Relaxed structures: Pm-3m PbTiO3(110) on C2 BaTi2O5(10-1)

3 cells of PbTiO3(110) on 1 of BaTi2O5(10-1), with [001] along [010]; the film is strained by +4.2% and −0.3% in the plane and −1.1% along its normal. The learned potential PET-MAD placed the film on the substrate, for up to three pairs of terminations. DFT then relaxed up to 6 Å on each side of the interface, with the rest of the substrate held and the rest of the film rigid, and the same atoms of each slab alone.

The interface (15 Ba, 138 O, 21 Pb and 51 Ti atoms), relaxed in r2SCAN+rVV10:
225
Lattice="3.9172 0 0 0 17.3775 0 0 0 56" pbc="T T F"
O 0.03 3.427 7.104
O 0.038 12.363 7.069
Ti 1.995 12.001 7.318
O 0.03 0.455 7.599
Ba 0.008 5.756 7.754
Ti 0.034 2.125 8.233
O 1.989 10.566 8.151
O 1.995 13.441 8.51
O 1.991 2.061 8.841
Ba 1.982 16.753 8.772
O 1.995 7.57 9.011
Ti 0.035 13.365 9.033
O 1.985 4.86 9.126
Ba 0.012 9.345 9.96
O 0.053 14.831 10.03
O 0.027 12.117 10.186
O 0.035 2.97 10.259
Ti 2.007 3.447 10.288
Ti 1.905 6.406 10.4
O 0.028 0.16 10.51
O 0.045 6.39 10.469
O 1.99 4.621 11.72
O 1.984 10.168 11.702
O 2.028 15.816 11.683
Ti 3.81 16.001 11.735
Ti 0.055 1.494 11.768
O 1.996 1.895 11.799
O 2 7.479 12.007
Ba 1.963 12.906 12.005
O 0.03 0.107 12.979
Ti 1.99 9.014 13.012
O 0.035 3.047 13.141
Ba 0.01 6.046 13.259
O 0.044 14.735 13.259
O 0.035 9.044 13.377
Ti 1.99 3.078 13.505
O 0.03 11.985 13.539
O 2.009 4.583 14.628
Ba 1.961 16.57 14.591
O 1.981 1.869 14.743
O 1.997 10.159 14.721
Ti 0.046 10.636 14.734
Ti 3.829 13.537 14.78
O 2.018 13.586 14.815
O 1.987 7.394 14.866
O 0.028 11.876 16.105
O 0.022 0.022 16.228
O 0.059 5.683 16.156
Ti 1.871 5.732 16.19
Ti 2.005 8.634 16.236
O 0.038 9.11 16.25
O 0.051 14.687 16.343
Ba 0.003 2.699 16.38
O 1.989 7.284 17.432
Ti 0.032 16.192 17.465
O 1.993 10.225 17.594
O 2.002 4.535 17.712
Ba 1.969 13.223 17.712
O 1.993 16.222 17.829
O 1.989 1.785 17.992
Ti 0.032 10.255 17.958
Ba 0.003 6.37 19.043
O 0.051 11.76 19.081
Ti 2.005 0.435 19.187
Ti 1.871 3.337 19.233
O 0.022 9.047 19.196
O 0.038 17.337 19.174
O 0.059 3.386 19.268
O 0.028 14.571 19.318
O 1.987 1.675 20.558
O 2.018 12.861 20.609
Ti 3.829 12.91 20.643
O 1.981 7.199 20.681
Ti 0.046 15.811 20.689
O 1.997 16.287 20.703
O 2.009 4.486 20.796
Ba 1.961 9.876 20.833
Ti 1.99 5.991 21.918
O 0.03 14.461 21.885
O 0.035 0.025 22.047
Ba 0.01 3.023 22.165
O 0.044 11.712 22.165
O 0.035 6.021 22.282
Ti 1.99 0.055 22.411
O 0.03 8.962 22.445
O 2.009 1.56 23.533
Ba 1.961 13.547 23.496
O 1.997 7.136 23.626
Ti 0.046 7.613 23.64
O 1.981 16.224 23.649
Ti 3.829 10.514 23.686
O 2.019 10.554 23.703
O 1.985 4.364 23.793
O 0.029 8.875 24.961
O 0.06 2.647 25.062
Ti 1.855 2.701 25.077
Ti 2.007 5.597 25.178
O 0.038 6.082 25.237
O 0.047 11.684 25.226
O 0.022 14.327 25.189
Ba 3.913 16.983 25.345
O 1.988 4.236 26.354
Ba 1.976 10.105 26.416
Ti 0.035 13.159 26.475
O 1.993 1.512 26.612
O 1.994 7.091 26.575
O 1.99 13.247 26.851
Ti 0.036 7.042 27.045
O 1.964 16.231 27.047
O 0.03 8.739 27.848
Ba 3.915 3.206 27.909
O 0.024 11.477 28.039
O 0.013 14.467 28.014
Ti 1.884 0.348 28.165
Ti 2.067 14.684 28.16
O 0.043 0.483 28.297
O 0.031 5.841 28.283
Ti 0.031 10.054 29.091
O 1.986 10.172 29.482
O 2.002 2.016 29.553
O 2.007 16.34 29.62
O 1.954 13.709 29.794
O 1.98 7.491 30.008
Pb 0.019 6.257 30.61
O 0.044 3.553 30.75
Pb 3.83 12.632 30.786
Pb 3.822 0.304 30.857
O 0.024 9.232 30.941
Ti 1.932 3.178 31.063
Ti 1.982 8.923 31.077
O 0.007 15.055 31.196
Ti 1.884 15.076 31.221
O 1.99 4.876 32.281
O 1.978 2.009 32.362
O 1.983 10.677 32.393
O 1.991 13.6 32.404
O 1.982 16.612 32.375
O 1.986 7.793 32.61
Ti 1.952 6.101 33.656
Ti 1.962 11.856 33.693
O 0.023 0.669 33.832
O 0.029 6.322 33.849
O 0.013 12.243 33.807
Ti 1.908 0.424 33.865
Pb 3.878 3.239 33.934
Pb 0.003 8.847 33.915
Pb 3.894 14.632 33.957
O 1.98 2.054 35.141
O 1.984 4.821 35.145
O 1.969 10.723 35.206
O 1.968 13.714 35.189
O 1.966 16.566 35.219
O 1.977 7.812 35.26
Pb 0.006 0.519 36.574
O 0.006 3.415 36.574
Ti 1.965 3.415 36.574
Pb 0.006 6.311 36.574
O 0.006 9.207 36.574
Ti 1.965 9.207 36.574
Pb 0.006 12.104 36.574
O 0.006 15 36.574
Ti 1.965 15 36.574
O 1.965 1.967 37.949
O 1.965 4.863 37.949
O 1.965 7.759 37.949
O 1.965 10.655 37.949
O 1.965 13.552 37.949
O 1.965 16.448 37.949
O 0.006 0.519 39.323
Ti 1.965 0.519 39.323
Pb 0.006 3.415 39.323
O 0.006 6.311 39.323
Ti 1.965 6.311 39.323
Pb 0.006 9.207 39.323
O 0.006 12.104 39.323
Ti 1.965 12.104 39.323
Pb 0.006 15 39.323
O 1.965 1.967 40.697
O 1.965 4.863 40.697
O 1.965 7.759 40.697
O 1.965 10.655 40.697
O 1.965 13.552 40.697
O 1.965 16.448 40.697
Pb 0.006 0.519 42.072
O 0.006 3.415 42.072
Ti 1.965 3.415 42.072
Pb 0.006 6.311 42.072
O 0.006 9.207 42.072
Ti 1.965 9.207 42.072
Pb 0.006 12.104 42.072
O 0.006 15 42.072
Ti 1.965 15 42.072
O 1.965 1.967 43.446
O 1.965 4.863 43.446
O 1.965 7.759 43.446
O 1.965 10.655 43.446
O 1.965 13.552 43.446
O 1.965 16.448 43.446
Pb 0.025 2.997 44.668
Pb 0.025 8.789 44.668
Pb 0.025 14.582 44.668
O 3.916 0.558 44.773
O 3.916 6.35 44.773
O 3.916 12.143 44.773
Ti 2.003 0.265 44.924
Ti 2.003 6.057 44.924
Ti 2.003 11.85 44.924
O 1.963 1.956 46.144
O 1.963 7.748 46.144
O 1.963 13.541 46.144
O 1.97 4.928 46.351
O 1.97 10.721 46.351
O 1.97 16.513 46.351
Ti 1.98 3.276 47.353
Ti 1.98 9.068 47.353
Ti 1.98 14.861 47.353
O 0.01 3.308 47.524
O 0.01 9.101 47.524
O 0.01 14.893 47.524
Pb 0.019 1.128 48.377
Pb 0.019 6.92 48.377
Pb 0.019 12.713 48.377
O 1.972 2.227 48.933
O 1.972 8.019 48.933
O 1.972 13.812 48.933

The strained slab of Pm-3m PbTiO3(110) alone (63 O, 21 Pb and 21 Ti atoms), relaxed in r2SCAN+rVV10:
105
Lattice="3.9172 0 0 0 17.3775 0 0 0 33.6" pbc="T T F"
O 1.971 1.668 7.33
O 1.971 7.461 7.33
O 1.971 13.254 7.33
O 0.012 3.563 8.267
O 0.012 9.355 8.268
O 0.012 15.148 8.268
Pb 0.012 0.205 8.405
Ti 1.971 3.018 8.369
Pb 0.013 5.997 8.404
Ti 1.971 8.81 8.37
Pb 0.013 11.79 8.404
Ti 1.97 14.603 8.37
O 1.971 5.11 9.67
O 1.97 10.903 9.67
O 1.97 16.695 9.671
O 1.97 2.123 9.949
O 1.969 13.707 9.95
O 1.97 7.915 9.95
Ti 1.973 0.389 11.164
O 0.012 0.658 11.165
Pb 0.015 3.139 11.227
Ti 1.974 6.181 11.163
O 0.012 6.45 11.165
Pb 0.016 8.931 11.228
Ti 1.975 11.974 11.163
O 0.011 12.242 11.164
Pb 0.016 14.724 11.227
O 1.971 4.922 12.549
O 1.97 10.715 12.549
O 1.97 16.508 12.55
O 1.971 2.045 12.595
O 1.97 7.837 12.596
O 1.97 13.63 12.596
Pb 0.013 0.521 13.948
O 0.013 3.417 13.948
Ti 1.972 3.417 13.948
Pb 0.013 6.314 13.948
O 0.013 9.21 13.948
Ti 1.972 9.21 13.948
Pb 0.013 12.106 13.948
O 0.013 15.002 13.948
Ti 1.972 15.002 13.948
O 1.972 1.969 15.322
O 1.972 4.866 15.322
O 1.972 7.762 15.322
O 1.972 10.658 15.322
O 1.972 13.554 15.322
O 1.972 16.451 15.322
O 0.013 0.521 16.696
Ti 1.972 0.521 16.696
Pb 0.013 3.417 16.696
O 0.013 6.314 16.696
Ti 1.972 6.314 16.696
Pb 0.013 9.21 16.696
O 0.013 12.106 16.696
Ti 1.972 12.106 16.696
Pb 0.013 15.002 16.696
O 1.972 1.969 18.071
O 1.972 4.866 18.071
O 1.972 7.762 18.071
O 1.972 10.658 18.071
O 1.972 13.554 18.071
O 1.972 16.451 18.071
Pb 0.013 0.521 19.445
O 0.013 3.417 19.445
Ti 1.972 3.417 19.445
Pb 0.013 6.314 19.445
O 0.013 9.21 19.445
Ti 1.972 9.21 19.445
Pb 0.013 12.106 19.445
O 0.013 15.002 19.445
Ti 1.972 15.002 19.445
O 1.972 1.969 20.82
O 1.972 4.866 20.82
O 1.972 7.762 20.82
O 1.972 10.658 20.82
O 1.972 13.554 20.82
O 1.972 16.451 20.82
Pb 0.032 3 22.042
Pb 0.032 8.792 22.042
Pb 0.032 14.585 22.042
O 0.006 0.56 22.146
O 0.006 6.352 22.146
O 0.006 12.145 22.146
Ti 2.01 0.267 22.297
Ti 2.01 6.06 22.297
Ti 2.01 11.852 22.297
O 1.969 1.958 23.517
O 1.969 7.751 23.517
O 1.969 13.543 23.517
O 1.977 4.931 23.724
O 1.977 10.723 23.724
O 1.977 16.516 23.724
Ti 1.986 3.278 24.727
Ti 1.986 9.071 24.727
Ti 1.986 14.863 24.727
O 0.017 3.311 24.897
O 0.017 9.103 24.897
O 0.017 14.896 24.897
Pb 0.026 1.13 25.75
Pb 0.026 6.923 25.75
Pb 0.026 12.715 25.75
O 1.978 2.229 26.306
O 1.978 8.022 26.306
O 1.978 13.814 26.306

The interface (15 Ba, 138 O, 21 Pb and 51 Ti atoms), relaxed in r2SCAN+rVV10:
225
Lattice="3.9172 0 0 0 17.3775 0 0 0 56" pbc="T T F"
O 0.073 0.146 6.61
O 2.093 15.557 7.429
O 1.999 10.411 7.531
Ti 3.818 15.978 7.786
Ti 0.028 1.39 7.856
O 1.991 1.862 7.888
O 1.991 7.493 8.083
Ba 1.997 12.821 8.093
Ti 1.998 9.161 8.695
O 0.033 3.143 9.036
O 3.871 0.004 9.058
O 0.096 14.669 9.166
Ba 0.021 6.356 9.253
O 0.037 9.169 9.325
Ti 1.982 3.021 9.535
O 0.049 11.978 9.549
O 2.007 4.58 10.571
O 1.998 10.141 10.693
Ti 0.074 10.519 10.67
Ba 1.938 16.492 10.701
O 1.97 1.849 10.782
O 2.047 13.602 10.812
Ti 3.847 13.428 10.861
O 1.989 7.333 10.965
O 0.035 11.919 12.088
O 0.065 5.65 12.176
Ti 1.854 5.734 12.163
Ti 2.014 8.616 12.249
O 0.014 0.026 12.267
O 0.042 9.119 12.258
O 0.069 14.714 12.343
Ba 3.914 2.747 12.446
O 1.989 7.284 13.454
Ti 0.032 16.192 13.488
O 1.993 10.225 13.616
O 2.002 4.535 13.734
Ba 1.969 13.223 13.734
O 1.993 16.222 13.852
O 1.989 1.785 14.014
Ti 0.032 10.255 13.981
Ba 0.003 6.37 15.066
O 0.051 11.76 15.103
Ti 2.005 0.435 15.209
O 0.022 9.047 15.218
O 0.038 17.337 15.196
Ti 1.871 3.337 15.255
O 0.059 3.386 15.29
O 0.028 14.571 15.341
O 1.987 1.675 16.58
O 2.018 12.861 16.631
O 1.981 7.199 16.703
Ti 3.829 12.91 16.665
Ti 0.046 15.811 16.712
O 1.997 16.287 16.725
O 2.009 4.486 16.818
Ba 1.961 9.876 16.855
Ti 1.99 5.991 17.94
O 0.03 14.461 17.907
O 0.035 0.025 18.069
Ba 0.01 3.023 18.187
O 0.044 11.712 18.187
O 0.035 6.021 18.305
Ti 1.99 0.055 18.433
O 0.03 8.962 18.467
Ba 1.961 13.547 19.518
O 2.009 1.56 19.556
O 1.997 7.136 19.649
Ti 0.046 7.613 19.662
Ti 3.829 10.514 19.708
O 2.018 10.563 19.743
O 1.981 16.224 19.671
O 1.987 4.371 19.793
O 0.028 8.853 21.033
O 0.059 2.66 21.084
Ti 1.871 2.709 21.118
Ti 2.005 5.611 21.164
O 0.038 6.087 21.178
O 0.022 14.377 21.156
O 0.051 11.664 21.271
Ba 0.003 17.053 21.308
O 1.989 4.261 22.36
Ti 0.032 13.168 22.393
O 1.993 7.202 22.522
O 2.002 1.512 22.64
Ba 1.969 10.2 22.64
O 1.993 13.199 22.757
Ti 0.032 7.232 22.886
O 1.989 16.139 22.92
Ba 0.007 3.328 23.901
O 0.052 8.741 23.991
O 0.023 6.036 24.127
O 0.038 14.303 24.108
Ti 2.005 14.78 24.116
Ti 1.87 0.305 24.187
O 0.069 0.392 24.216
O 0.023 11.523 24.28
O 1.991 16.076 25.416
O 1.982 4.178 25.505
O 2.023 9.811 25.538
Ti 3.817 9.93 25.518
Ti 0.053 12.812 25.686
O 1.995 13.282 25.672
O 2.008 1.443 25.831
Ba 1.962 6.845 25.795
Ti 1.996 3.06 26.791
O 0.034 11.412 26.83
O 0.033 14.269 27.021
Ba 0.02 17.111 27.03
O 0.039 8.672 27.091
O 0.038 2.975 27.271
O 0.021 5.991 27.487
Ti 1.992 14.296 27.561
O 1.986 15.902 28.236
O 1.983 4.215 28.391
Ba 1.964 10.381 28.4
Ti 0.1 4.459 28.624
Ti 3.867 7.517 28.589
O 2.01 7.594 28.75
O 1.986 13.009 28.807
O 0.049 9.132 29.997
O 0.046 5.997 30.051
O 0.009 3.371 30.19
O 0.016 14.878 30.401
Pb 1.977 13.545 30.95
Pb 1.927 7.203 31.296
O 2.025 10.634 31.253
Ti 3.894 4.565 31.548
Ti 3.866 10.221 31.524
O 1.972 16.48 31.613
Pb 1.964 1.559 31.69
O 1.974 4.821 31.705
Ti 0.015 16.057 31.709
O 0.011 0.619 32.697
O 0.042 11.937 32.774
O 0.015 6.269 32.875
O 3.911 9.056 32.858
O 0.015 3.361 32.981
O 0.015 14.887 33.071
Ti 0.022 13.082 34.144
O 1.97 1.876 34.168
Pb 1.95 4.463 34.22
Ti 0.006 1.698 34.32
Ti 3.913 7.413 34.278
O 1.964 7.689 34.344
O 1.976 13.424 34.34
Pb 1.95 10.171 34.351
Pb 1.973 15.842 34.426
O 0.01 0.394 35.627
O 0.009 9.101 35.634
O 0.015 11.904 35.633
O 0.012 3.217 35.669
O 0.006 6.152 35.675
O 0.013 14.887 35.719
Pb 1.967 1.749 37.039
Ti 0.009 4.645 37.039
O 1.967 4.645 37.039
Pb 1.967 7.542 37.039
Ti 0.009 10.438 37.039
O 1.967 10.438 37.039
Pb 1.967 13.334 37.039
Ti 0.009 16.23 37.039
O 1.967 16.23 37.039
O 0.009 0.301 38.414
O 0.009 3.197 38.414
O 0.009 6.093 38.414
O 0.009 8.99 38.414
O 0.009 11.886 38.414
O 0.009 14.782 38.414
Ti 0.009 1.749 39.788
O 1.967 1.749 39.788
Pb 1.967 4.645 39.788
Ti 0.009 7.542 39.788
O 1.967 7.542 39.788
Pb 1.967 10.438 39.788
Ti 0.009 13.334 39.788
O 1.967 13.334 39.788
Pb 1.967 16.23 39.788
O 0.009 0.301 41.163
O 0.009 3.197 41.163
O 0.009 6.093 41.163
O 0.009 8.99 41.163
O 0.009 11.886 41.163
O 0.009 14.782 41.163
Pb 1.967 1.749 42.537
Ti 0.009 4.645 42.537
O 1.967 4.645 42.537
Pb 1.967 7.542 42.537
Ti 0.009 10.438 42.537
O 1.967 10.438 42.537
Pb 1.967 13.334 42.537
Ti 0.009 16.23 42.537
O 1.967 16.23 42.537
O 0.009 0.301 43.911
O 0.009 3.197 43.911
O 0.009 6.093 43.911
O 0.009 8.99 43.911
O 0.009 11.886 43.911
O 0.009 14.782 43.911
Pb 1.986 4.227 45.133
Pb 1.986 10.02 45.133
Pb 1.986 15.812 45.133
O 1.96 1.788 45.238
O 1.96 7.58 45.238
O 1.96 13.373 45.238
Ti 0.047 1.495 45.389
Ti 0.047 7.288 45.389
Ti 0.047 13.08 45.389
O 0.007 3.186 46.609
O 0.007 8.979 46.609
O 0.007 14.771 46.609
O 0.014 0.366 46.816
O 0.014 6.159 46.816
O 0.014 11.951 46.816
Ti 0.024 4.506 47.819
Ti 0.024 10.299 47.819
Ti 0.024 16.091 47.819
O 1.972 4.538 47.989
O 1.972 10.331 47.989
O 1.972 16.123 47.989
Pb 1.981 2.358 48.842
Pb 1.981 8.15 48.842
Pb 1.981 13.943 48.842
O 0.016 3.457 49.398
O 0.016 9.249 49.398
O 0.016 15.042 49.398

The interface (15 Ba, 138 O, 21 Pb and 51 Ti atoms), relaxed in r2SCAN+rVV10:
225
Lattice="3.9172 0 0 0 17.3775 0 0 0 57.6" pbc="T T F"
O 0.098 6.058 7.212
O 0.053 0.104 7.484
Ti 1.947 6.056 7.651
O 2.076 15.549 8.345
O 1.993 10.419 8.51
Ti 3.826 16.033 8.628
Ti 0.029 1.427 8.745
O 1.986 1.82 8.727
O 1.995 7.51 8.786
O 1.99 4.814 8.857
Ba 1.979 12.902 9.05
Ti 1.995 9.185 9.645
O 3.883 0.011 9.923
O 0.028 3.038 9.948
O 0.077 14.66 10.12
O 0.035 9.151 10.201
Ti 1.986 3.111 10.315
Ba 0.007 6.177 10.333
O 0.035 11.989 10.452
O 1.975 1.896 11.573
O 2.011 4.546 11.597
O 1.995 10.161 11.554
Ti 0.054 10.58 11.615
Ba 1.947 16.588 11.559
Ti 3.84 13.51 11.724
O 2.032 13.584 11.724
O 1.985 7.373 11.831
O 0.028 11.876 13.012
O 0.022 0.022 13.135
O 0.059 5.683 13.063
Ti 1.871 5.732 13.097
Ti 2.005 8.634 13.143
O 0.038 9.11 13.157
O 0.051 14.687 13.25
Ba 0.003 2.699 13.287
O 1.989 7.284 14.339
Ti 0.032 16.192 14.372
O 1.993 10.225 14.501
O 2.002 4.535 14.619
Ba 1.969 13.223 14.619
O 1.993 16.222 14.736
O 1.989 1.785 14.899
Ti 0.032 10.255 14.865
Ba 0.003 6.37 15.95
O 0.051 11.76 15.987
Ti 2.005 0.435 16.094
Ti 1.871 3.337 16.14
O 0.022 9.047 16.103
O 0.038 17.337 16.08
O 0.059 3.386 16.175
O 0.028 14.571 16.225
O 1.987 1.675 17.465
O 2.018 12.861 17.515
O 1.981 7.199 17.587
Ti 3.829 12.91 17.55
Ti 0.046 15.811 17.596
O 1.997 16.287 17.61
O 2.009 4.486 17.703
Ba 1.961 9.876 17.74
Ti 1.99 5.991 18.825
O 0.03 14.461 18.791
O 0.035 0.025 18.954
Ba 0.01 3.023 19.072
O 0.044 11.712 19.072
O 0.035 6.021 19.189
Ti 1.99 0.055 19.318
O 0.03 8.962 19.352
O 2.009 1.56 20.44
Ba 1.961 13.547 20.403
O 1.997 7.136 20.533
Ti 0.046 7.613 20.547
Ti 3.829 10.514 20.593
O 2.018 10.563 20.628
O 1.981 16.224 20.556
O 1.987 4.371 20.678
O 0.028 8.853 21.918
O 0.059 2.66 21.968
Ti 1.871 2.709 22.003
Ti 2.005 5.611 22.049
O 0.022 14.377 22.04
O 0.038 6.087 22.063
O 0.051 11.664 22.156
Ba 0.003 17.053 22.193
O 1.989 4.261 23.244
Ti 0.032 13.168 23.278
O 1.993 7.202 23.407
O 2.002 1.512 23.524
Ba 1.969 10.2 23.524
O 1.993 13.199 23.642
Ti 0.032 7.232 23.771
O 1.989 16.139 23.804
Ba 0.005 3.4 24.801
O 0.036 8.778 24.787
Ti 1.864 0.283 25.034
O 0.03 11.63 25.029
O 0.035 14.344 24.977
Ti 2.005 14.761 24.979
O 0.067 0.383 25.089
O 0.027 6.084 25.084
O 2 9.875 26.348
O 1.985 16.029 26.318
Ti 3.874 9.792 26.423
Ti 0.038 12.74 26.441
O 1.977 4.112 26.535
O 1.992 13.238 26.509
O 2.003 1.338 26.728
Ba 1.971 6.823 26.921
Ti 1.983 2.881 27.721
O 0.027 11.416 27.664
O 0.029 8.66 27.803
O 0.03 14.27 27.865
Ba 0.018 17.078 27.881
O 0.027 2.759 28.185
Ti 1.988 14.22 28.293
O 0.022 5.726 28.64
Ba 1.968 10.473 29.134
O 1.984 15.845 29.166
O 1.984 3.736 29.526
Ti 0.025 4.269 29.484
O 1.987 13.163 29.69
O 0.017 10.447 31.095
Pb 1.981 15.075 31.229
O 0.022 16.544 31.183
O 0.021 4.541 31.378
Ti 0.014 11.526 32.446
Pb 1.982 2.984 32.519
O 1.977 6.224 32.488
O 1.981 0.537 32.588
Ti 0.025 5.863 32.648
O 1.979 11.841 32.572
Ti 0.022 0.107 32.67
Pb 1.975 8.656 32.688
O 0.019 7.667 33.642
O 0.019 2.012 33.689
O 0.022 10.394 33.914
O 0.02 13.277 33.901
O 0.018 4.775 34.04
O 0.021 16.241 33.972
Pb 1.973 11.869 34.979
O 1.981 8.898 35.147
Ti 0.019 14.531 35.145
O 1.976 3.28 35.228
Ti 0.03 3.032 35.276
Ti 0.01 8.922 35.327
O 1.979 14.807 35.346
Pb 1.984 5.857 35.389
Pb 1.98 17.237 35.367
O 0.02 1.758 36.605
O 0.02 7.464 36.583
O 0.021 13.285 36.648
O 0.018 4.624 36.672
O 0.021 10.273 36.662
O 0.02 16.286 36.664
Ti 0.02 0.24 38.014
O 1.979 0.24 38.014
Pb 1.979 3.137 38.014
Ti 0.02 6.033 38.014
O 1.979 6.033 38.014
Pb 1.979 8.929 38.014
Ti 0.02 11.825 38.014
O 1.979 11.825 38.014
Pb 1.979 14.722 38.014
O 0.02 1.689 39.388
O 0.02 4.585 39.388
O 0.02 7.481 39.388
O 0.02 10.377 39.388
O 0.02 13.274 39.388
O 0.02 16.17 39.388
Pb 1.979 0.24 40.763
Ti 0.02 3.137 40.763
O 1.979 3.137 40.763
Pb 1.979 6.033 40.763
Ti 0.02 8.929 40.763
O 1.979 8.929 40.763
Pb 1.979 11.825 40.763
Ti 0.02 14.722 40.763
O 1.979 14.722 40.763
O 0.02 1.689 42.137
O 0.02 4.585 42.137
O 0.02 7.481 42.137
O 0.02 10.377 42.137
O 0.02 13.274 42.137
O 0.02 16.17 42.137
Ti 0.02 0.24 43.512
O 1.979 0.24 43.512
Pb 1.979 3.137 43.512
Ti 0.02 6.033 43.512
O 1.979 6.033 43.512
Pb 1.979 8.929 43.512
Ti 0.02 11.825 43.512
O 1.979 11.825 43.512
Pb 1.979 14.722 43.512
O 0.02 1.689 44.886
O 0.02 4.585 44.886
O 0.02 7.481 44.886
O 0.02 10.377 44.886
O 0.02 13.274 44.886
O 0.02 16.17 44.886
Pb 1.997 5.615 46.108
Pb 1.997 11.408 46.108
Pb 1.997 17.2 46.108
O 1.972 3.176 46.213
O 1.972 8.968 46.213
O 1.972 14.761 46.213
Ti 0.058 2.883 46.364
Ti 0.058 8.675 46.364
Ti 0.058 14.468 46.364
O 0.018 4.574 47.584
O 0.018 10.367 47.584
O 0.018 16.159 47.584
O 0.025 1.754 47.791
O 0.025 7.546 47.791
O 0.025 13.339 47.791
Ti 0.035 0.101 48.793
Ti 0.035 5.894 48.793
Ti 0.035 11.686 48.793
O 1.983 0.134 48.963
O 1.983 5.926 48.963
O 1.983 11.719 48.963
Pb 1.992 3.746 49.817
Pb 1.992 9.538 49.817
Pb 1.992 15.331 49.817
O 0.027 4.845 50.373
O 0.027 10.637 50.373
O 0.027 16.43 50.373
